Relaxed point defects in GaRuO4 (I41md)

Each is one defect in a periodic cell, named by the atoms that it adds and removes. Nearby atoms may have rearranged, and its site needn't be the most stable one. Unless it was free, the lattice is the bulk crystal's, which may come from another functional.

One O vacancy (Ga16O63Ru16, net moment 0.1 μB), relaxed in r2SCAN:
95
Lattice="-6.4213 6.4213 -6.0022 -6.4213 -6.4213 -6.0022 -25.6852 0 -12.0044" pbc="T T T"
O -34.081 -0.014 -21.056
Ga -35.314 -3.203 -21.009
O -32.106 -1.271 -19.552
O -32.106 1.218 -19.572
Ga -28.907 0.011 -19.5
O -30.86 3.208 -18.086
O -30.877 -3.272 -18.022
O -30.166 0.025 -17.998
O -27.641 -0.001 -17.983
Ga -25.685 0.025 -17.959
Ga -32.106 0.05 -18.012
O -28.862 -4.462 -16.575
O -28.917 -1.957 -16.561
Ru -28.906 0.012 -16.565
O -28.899 1.975 -16.555
O -28.914 4.464 -16.563
O -25.685 -1.274 -16.495
O -25.685 1.275 -16.475
O -27.65 0.005 -15.06
Ru -25.685 0.002 -15.083
O -23.721 0.005 -15.06
O -26.962 -3.25 -15.012
O -24.409 -3.25 -15.012
O -21.227 0.029 -15.049
O -26.949 3.2 -14.988
O -24.422 3.2 -14.988
Ru -25.685 -3.265 -13.592
O -25.685 -1.311 -13.632
O -19.264 -1.27 -13.605
Ru -25.685 3.178 -13.559
O -22.452 -4.476 -13.499
O -22.46 -1.944 -13.511
Ga -22.494 0.005 -13.504
O -25.685 1.205 -13.543
O -19.264 1.251 -13.526
O -22.466 1.956 -13.493
O -22.48 4.488 -13.494
Ru -22.457 -3.208 -12.072
Ga -25.685 -0.231 -12.118
Ru -22.469 3.211 -12.061
O -20.509 3.222 -12.057
O -18.019 3.222 -12.057
O -20.51 -3.207 -12.041
O -18.018 -3.207 -12.041
O -21.227 -0.022 -11.998
Ga -19.264 -0.045 -12.017
O -17.3 -0.022 -11.998
O -23.788 0.06 -11.984
O -14.74 0.06 -11.984
O -16.05 -4.446 -10.553
O -16.035 -1.957 -10.56
Ru -22.476 0.002 -10.562
Ru -16.052 0.002 -10.562
O -16.087 1.959 -10.573
O -16.033 4.464 -10.559
Ga -19.264 -3.207 -10.507
O -19.264 -1.275 -10.499
O -12.843 -1.229 -10.527
O -19.264 1.233 -10.503
Ga -19.264 3.191 -10.506
Ru -19.264 -0.028 -9.07
O -17.289 -0.014 -9.052
O -14.755 0.043 -9.097
O -10.931 0.043 -9.097
O -14.081 3.085 -9.09
O -11.604 3.085 -9.09
Ga -16.056 -3.203 -9.005
O -14.103 -3.178 -8.989
O -11.582 -3.178 -8.989
Ga -16.019 3.207 -9.014
Ga -9.667 3.207 -9.014
Ru -12.843 -0.066 -8.944
Ru -12.843 -3.214 -7.567
Ru -12.843 3.165 -7.567
O -9.641 -4.465 -7.491
O -9.626 -1.933 -7.491
O -12.843 -1.242 -7.491
Ga -9.621 0.011 -7.496
O -12.843 1.224 -7.475
O -9.654 1.945 -7.497
O -9.647 4.477 -7.509
Ru -9.637 -3.21 -6.059
Ru -9.649 3.213 -6.07
O -7.668 3.208 -6.082
O -7.651 -3.272 -6.017
O -10.887 -0.001 -5.979
O -8.362 0.025 -5.994
Ru -9.622 0.012 -4.56
Ga -6.421 -2.987 -4.508
O -6.421 -1.158 -4.513
O -6.421 1.315 -4.476
Ga -6.421 3.253 -4.525
O -4.458 0.029 -3.045
Ru -6.421 0.06 -3.039
Ga -3.191 0.005 -1.499
